Relaxed point defects in BaSrO2 (R-3m)

Each is one defect in a periodic cell, named by the atoms that it adds and removes. Nearby atoms may have rearranged, and its site needn't be the most stable one. Unless it was free, the lattice is the bulk crystal's, which may come from another functional.

One interstitial Fe atom (Ba12FeO24Sr12, charge +1, atomic moments summing to 3 μB), loosely relaxed in r2SCAN:
49
Lattice="-7.5508 2.1797 -6.2068 -1.8877 -7.629 -6.2068 -9.4385 1.0899 6.2068" pbc="T T T"
Sr -9.431 -3.246 -9.252
O -9.457 -5.436 -7.889
O -5.649 -5.403 -7.826
O -11.359 -2.24 -7.756
O -7.526 -2.151 -7.822
Ba -15.064 -4.379 -6.164
Ba -11.352 -4.41 -6.189
Ba -7.528 -4.323 -6.206
Ba -9.399 -1.092 -6.167
Ba -13.256 -1.095 -6.086
O -7.645 -6.488 -4.559
O -3.723 -6.444 -4.564
O -9.459 -3.345 -4.556
O -7.461 0.031 -4.569
O -13.205 -3.294 -4.541
O -5.672 -3.252 -4.493
O -16.981 -3.242 -4.53
O -11.292 0.046 -4.494
Sr -9.299 1.19 -3.281
Sr -11.311 -2.259 -3.222
Sr -13.296 1.18 -3.213
Sr -5.666 -5.424 -3.109
Sr -15.129 -2.169 -3.073
Sr -7.549 -2.157 -3.107
Sr -13.203 -5.353 -2.981
Sr -9.342 -5.373 -3.009
Sr -5.66 1.119 -3.048
Sr -4.03 -2.302 -2.779
O -9.307 -1.178 -1.785
O -13.267 -1.099 -1.836
O -11.351 2.372 -1.784
O -11.295 -4.301 -1.67
O -15.062 2.213 -1.668
O -7.571 -4.348 -1.583
O -5.753 -1.051 -1.546
O -1.914 -1.087 -1.526
Ba -11.211 0.089 -0.894
Ba -11.277 -6.484 -0.024
Ba -9.454 -3.193 0.047
Ba -7.633 0.037 0.014
Ba -3.77 0.074 0.035
Ba -13.165 -3.107 0.053
Ba -14.953 -0.003 0.05
O -9.921 0.838 1.529
O -7.582 -2.125 1.664
Fe -11.76 -0.226 1.675
O -11.33 -2.072 1.84
O -13.143 1.067 1.842
Sr -9.367 -1.094 3.218

One interstitial Fe atom (Ba12FeO24Sr12, charge +3, atomic moments summing to 4.7 μB), relaxed in r2SCAN:
49
Lattice="-7.5508 2.1797 -6.2068 -1.8877 -7.629 -6.2068 -9.4385 1.0899 6.2068" pbc="T T T"
Sr -9.446 -3.286 -9.275
O -9.437 -5.428 -7.919
O -5.65 -5.375 -7.83
O -11.361 -2.27 -7.823
O -7.499 -2.171 -7.83
Ba -15.093 -4.355 -6.206
Ba -11.346 -4.385 -6.245
Ba -7.563 -4.343 -6.2
Ba -9.427 -1.092 -6.242
Ba -3.769 -4.258 -6.124
Ba -13.266 -1.096 -6.13
Ba -5.594 -1.098 -6.123
O -7.602 -6.546 -4.592
O -3.746 -6.472 -4.611
O -17.029 -3.269 -4.587
O -9.492 -3.276 -4.593
O -13.211 -3.231 -4.57
O -11.281 0.048 -4.601
O -7.5 0.027 -4.609
O -5.72 -3.28 -4.522
Sr -11.291 -2.148 -3.211
Sr -13.188 1.139 -3.214
Sr -9.367 1.155 -3.234
Sr -5.715 -5.509 -3.126
Sr -9.41 -5.409 -3.058
Sr -15.121 -2.168 -3.089
Sr -7.648 -2.163 -3.125
Sr -5.698 1.127 -3.071
Sr -13.19 -5.019 -2.959
Sr -4.19 -2.395 -2.893
O -1.936 -1.095 -1.939
O -9.42 -1.08 -1.751
O -11.331 2.225 -1.751
O -13.264 -1.094 -1.74
O -7.624 -4.38 -1.623
O -11.294 -4.267 -1.633
O -5.78 -1.039 -1.617
O -15.025 2.195 -1.635
Ba -11.329 0.02 -0.532
Ba -11.306 -6.506 -0.031
Ba -9.449 -3.229 0
Ba -7.602 0.029 -0.035
Ba -3.792 0.045 -0.034
O -7.537 -2.163 1.637
O -11.379 -1.813 1.806
O -12.943 0.896 1.807
O -9.825 0.891 1.797
Fe -11.385 -0.011 2.383
Sr -9.075 -1.25 3.247

One interstitial Co atom (Ba12CoO24Sr12, charge +3, atomic moments summing to 3.8 μB), loosely relaxed in r2SCAN:
49
Lattice="-7.5508 2.1797 -6.2068 -1.8877 -7.629 -6.2068 -9.4385 1.0899 6.2068" pbc="T T T"
Sr -9.437 -3.285 -9.27
O -9.435 -5.425 -7.913
O -5.639 -5.383 -7.831
O -11.36 -2.273 -7.812
O -7.498 -2.156 -7.826
Ba -15.08 -4.352 -6.206
Ba -11.347 -4.385 -6.23
Ba -7.555 -4.339 -6.196
Ba -9.428 -1.081 -6.235
Ba -3.774 -4.259 -6.145
Ba -13.271 -1.098 -6.103
Ba -5.591 -1.101 -6.137
O -7.598 -6.54 -4.594
O -3.741 -6.468 -4.608
O -17.023 -3.269 -4.588
O -9.482 -3.278 -4.594
O -13.21 -3.245 -4.558
O -11.288 0.048 -4.592
O -7.492 0.033 -4.611
O -5.705 -3.272 -4.522
Sr -11.293 -2.165 -3.21
Sr -13.205 1.148 -3.208
Sr -9.359 1.158 -3.243
Sr -5.708 -5.502 -3.126
Sr -15.118 -2.168 -3.084
Sr -7.642 -2.152 -3.126
Sr -5.702 1.134 -3.061
Sr -9.39 -5.396 -3.04
Sr -13.167 -5.091 -2.965
Sr -4.2 -2.393 -2.851
O -1.967 -1.118 -1.987
O -9.413 -1.082 -1.756
O -11.324 2.236 -1.763
O -13.258 -1.091 -1.736
O -7.611 -4.371 -1.612
O -11.285 -4.273 -1.632
O -5.786 -1.036 -1.601
O -15.022 2.208 -1.629
Ba -11.306 0.043 -0.559
Ba -11.299 -6.496 -0.023
Ba -9.445 -3.222 0.003
Ba -7.605 0.033 -0.02
Ba -3.786 0.044 -0.033
O -7.547 -2.154 1.649
O -11.356 -1.842 1.813
O -12.946 0.914 1.811
O -9.867 0.86 1.763
Co -11.476 -0.075 2.293
Sr -9.116 -1.195 3.247

One interstitial Co atom (Ba12CoO24Sr12, charge +1, atomic moments summing to 1.9 μB), loosely relaxed in r2SCAN:
49
Lattice="-7.5508 2.1797 -6.2068 -1.8877 -7.629 -6.2068 -9.4385 1.0899 6.2068" pbc="T T T"
Sr -9.421 -3.267 -9.261
O -9.456 -5.448 -7.897
O -5.648 -5.429 -7.803
O -11.333 -2.241 -7.78
O -7.534 -2.174 -7.818
Ba -15.06 -4.403 -6.159
Ba -11.346 -4.431 -6.198
Ba -7.536 -4.354 -6.195
Ba -9.409 -1.118 -6.157
Ba -13.238 -1.108 -6.137
O -3.714 -6.481 -4.56
O -7.466 0.016 -4.564
O -7.638 -6.515 -4.54
O -9.46 -3.365 -4.543
O -16.963 -3.253 -4.533
O -13.208 -3.308 -4.539
O -5.644 -3.257 -4.509
O -11.303 0.006 -4.458
Sr -9.3 1.163 -3.275
Sr -11.308 -2.307 -3.231
Sr -13.31 1.157 -3.222
Sr -5.651 -5.428 -3.1
Sr -15.127 -2.192 -3.075
Sr -7.524 -2.184 -3.097
Sr -5.642 1.099 -3.05
Sr -13.21 -5.365 -2.951
Sr -9.385 -5.421 -3.023
Sr -3.896 -2.257 -2.87
O -9.283 -1.187 -1.771
O -13.312 -1.144 -1.755
O -11.33 2.337 -1.773
O -7.572 -4.388 -1.592
O -11.294 -4.31 -1.64
O -5.714 -1.077 -1.565
O -15.046 2.183 -1.645
O -1.899 -1.098 -1.461
Ba -11.264 0.011 -0.92
Ba -11.258 -6.508 -0.013
Ba -9.441 -3.227 0.041
Ba -7.609 0.014 -0.001
Ba -13.176 -3.179 0.07
Ba -15.013 -0.01 0.051
Ba -3.785 0.032 0.054
Co -11.504 -0.037 1.629
O -9.758 0.917 1.64
O -7.578 -2.152 1.664
O -11.348 -1.996 1.798
O -13.124 1.006 1.864
Sr -9.392 -1.112 3.231

One interstitial Co atom (Ba12CoO24Sr12, charge -1), loosely relaxed in r2SCAN:
49
Lattice="-7.5508 2.1797 -6.2068 -1.8877 -7.629 -6.2068 -9.4385 1.0899 6.2068" pbc="T T T"
Ba -9.43 -5.45 -12.377
Sr -9.496 -3.239 -9.32
O -5.922 -5.547 -7.971
O -9.472 -5.427 -7.843
O -7.502 -2.209 -7.813
O -11.348 -2.181 -7.734
Ba -11.359 -4.396 -6.204
Ba -7.57 -4.365 -6.229
Ba -15.117 -4.335 -6.231
Ba -9.396 -1.071 -6.223
Co -3.454 -3.468 -4.756
O -7.543 -6.511 -4.554
O -17.026 -3.207 -4.564
O -9.4 -3.242 -4.581
O -7.548 -0.057 -4.559
O -11.319 0 -4.578
O -3.797 -6.715 -4.501
O -13.221 -3.268 -4.532
O -5.423 -3.309 -4.523
Sr -13.189 -5.476 -3.198
Sr -11.305 -2.158 -3.181
Sr -15.18 -2.132 -3.185
Sr -9.393 -5.427 -3.116
Sr -5.557 -5.401 -3.142
Sr -7.566 -2.181 -3.073
Sr -13.206 1.104 -3.096
Sr -9.468 1.067 -3.062
Sr -5.748 1.122 -3.15
Sr -3.801 -1.889 -2.825
O -13.228 -1.066 -1.866
O -11.218 -4.415 -1.8
O -7.552 -4.328 -1.669
O -9.441 -1.127 -1.686
O -5.783 -1.062 -1.606
O -1.864 -0.957 -1.579
O -15.03 2.196 -1.626
O -11.349 2.163 -1.644
Ba -13.315 -3.454 -0.616
Ba -5.734 -3.267 0.021
Ba -9.625 -3.227 0.03
Ba -14.976 -0.094 0.045
Ba -7.615 0.001 0.021
Ba -11.403 -0.106 0.054
Ba -3.803 0.04 0.096
O -7.588 -2.149 1.661
O -9.449 1.079 1.685
O -13.22 1.201 1.699
O -11.137 -2.054 1.966
Sr -9.358 -1.054 3.197

One interstitial Co atom (Ba12CoO24Sr12, atomic moments summing to 1.1 μB), relaxed in r2SCAN:
49
Lattice="-7.5508 2.1797 -6.2068 -1.8877 -7.629 -6.2068 -9.4385 1.0899 6.2068" pbc="T T T"
Ba -9.43 -5.437 -12.383
Sr -9.478 -3.275 -9.27
O -5.898 -5.552 -7.957
O -9.469 -5.426 -7.845
O -7.513 -2.191 -7.829
O -11.363 -2.164 -7.743
Ba -11.343 -4.365 -6.201
Ba -7.556 -4.355 -6.207
Ba -15.116 -4.334 -6.219
Ba -9.405 -1.076 -6.223
Co -3.5 -3.459 -4.667
O -5.381 -3.429 -4.671
O -17.03 -3.21 -4.555
O -9.402 -3.249 -4.569
O -7.541 -0.062 -4.562
O -11.318 0.011 -4.583
O -3.772 -6.657 -4.492
O -7.544 -6.515 -4.523
O -13.226 -3.273 -4.504
Sr -13.183 -5.498 -3.215
Sr -15.198 -2.12 -3.188
Sr -11.294 -2.141 -3.205
Sr -9.397 -5.439 -3.105
Sr -5.586 -5.429 -3.093
Sr -7.615 -2.155 -3.057
Sr -13.214 1.097 -3.096
Sr -9.458 1.082 -3.079
Sr -5.745 1.12 -3.127
Sr -3.798 -1.841 -2.769
O -11.209 -4.413 -1.783
O -13.212 -1.075 -1.823
O -7.552 -4.326 -1.67
O -9.449 -1.108 -1.678
O -5.791 -1.076 -1.617
O -1.855 -0.963 -1.582
O -15.05 2.158 -1.617
O -11.338 2.162 -1.636
Ba -13.304 -3.45 -0.693
Ba -5.728 -3.263 0.031
Ba -9.568 -3.241 0.004
Ba -15.015 -0.067 0.039
Ba -11.385 -0.054 -0.005
Ba -7.58 0.015 0.031
Ba -3.792 0.074 0.127
O -7.599 -2.157 1.661
O -9.465 1.067 1.652
O -13.224 1.155 1.693
O -11.179 -2.095 1.899
Sr -9.376 -1.049 3.169

One interstitial Co atom (Ba12CoO24Sr12, charge +2, atomic moments summing to 2.9 μB), loosely relaxed in r2SCAN:
49
Lattice="-7.5508 2.1797 -6.2068 -1.8877 -7.629 -6.2068 -9.4385 1.0899 6.2068" pbc="T T T"
Sr -9.445 -3.262 -9.283
O -9.447 -5.428 -7.908
O -5.664 -5.385 -7.835
O -11.362 -2.246 -7.821
O -7.513 -2.179 -7.83
Ba -15.092 -4.36 -6.187
Ba -11.349 -4.385 -6.219
Ba -7.564 -4.344 -6.197
Ba -9.433 -1.073 -6.243
Ba -3.764 -4.264 -6.122
Ba -13.27 -1.1 -6.146
Ba -5.592 -1.089 -6.117
O -7.6 -6.545 -4.582
O -3.75 -6.485 -4.601
O -17.02 -3.267 -4.582
O -9.488 -3.276 -4.583
O -13.214 -3.236 -4.554
O -11.298 0.042 -4.591
O -7.51 0.032 -4.601
O -5.71 -3.271 -4.517
Sr -11.303 -2.164 -3.197
Sr -13.208 1.138 -3.197
Sr -9.374 1.15 -3.22
Sr -5.712 -5.482 -3.113
Sr -9.426 -5.417 -3.066
Sr -15.116 -2.166 -3.084
Sr -7.629 -2.167 -3.112
Sr -5.687 1.119 -3.07
Sr -13.203 -5.123 -2.974
Sr -4.101 -2.338 -2.913
O -1.922 -1.09 -1.902
O -11.327 2.232 -1.753
O -13.258 -1.093 -1.731
O -9.419 -1.082 -1.747
O -7.614 -4.371 -1.631
O -11.305 -4.278 -1.634
O -5.76 -1.054 -1.613
O -15.037 2.195 -1.63
Ba -11.325 0.034 -0.496
Ba -11.32 -6.509 -0.039
Ba -9.46 -3.222 0.022
Ba -7.608 0.031 -0.012
Ba -3.781 0.035 -0.037
O -7.54 -2.162 1.652
O -9.722 0.943 1.745
O -11.358 -1.924 1.76
O -13.015 0.953 1.757
Co -11.38 -0.027 2.258
Sr -9.156 -1.211 3.242

One interstitial Co atom (Ba12CoO24Sr12, charge +4, atomic moments summing to 4.6 μB), relaxed in r2SCAN:
49
Lattice="-7.5508 2.1797 -6.2068 -1.8877 -7.629 -6.2068 -9.4385 1.0899 6.2068" pbc="T T T"
Sr -9.445 -3.314 -9.258
O -9.441 -5.431 -7.918
O -5.637 -5.381 -7.825
O -11.351 -2.275 -7.823
O -7.497 -2.156 -7.828
Ba -11.35 -4.37 -6.261
Ba -15.087 -4.341 -6.228
Ba -7.564 -4.34 -6.2
Ba -9.429 -1.111 -6.211
Ba -3.786 -4.268 -6.142
Ba -13.259 -1.091 -6.113
Ba -5.613 -1.11 -6.139
O -7.596 -6.544 -4.6
O -3.742 -6.461 -4.61
O -17.033 -3.271 -4.584
O -9.488 -3.272 -4.599
O -13.214 -3.236 -4.578
O -11.278 0.048 -4.6
O -7.49 0.026 -4.607
O -5.711 -3.276 -4.522
Sr -11.29 -2.153 -3.216
Sr -13.19 1.145 -3.22
Sr -9.37 1.155 -3.244
Sr -5.707 -5.517 -3.128
Sr -15.129 -2.174 -3.092
Sr -7.649 -2.152 -3.129
Sr -5.723 1.142 -3.055
Sr -9.376 -5.391 -3.05
Sr -13.187 -4.984 -2.953
Sr -4.228 -2.415 -2.865
O -1.938 -1.095 -2.009
O -9.422 -1.078 -1.751
O -13.27 -1.096 -1.746
O -11.329 2.223 -1.748
O -7.619 -4.376 -1.615
O -11.286 -4.279 -1.643
O -5.78 -1.026 -1.615
O -15.029 2.208 -1.643
Ba -11.337 0.016 -0.573
Ba -7.594 0.016 -0.051
Ba -11.29 -6.496 -0.002
Ba -9.435 -3.23 -0.022
Ba -3.808 0.05 -0.002
O -7.542 -2.163 1.631
O -11.388 -1.737 1.836
O -12.883 0.846 1.836
O -9.907 0.846 1.816
Co -11.393 -0.015 2.393
Sr -9.042 -1.263 3.254
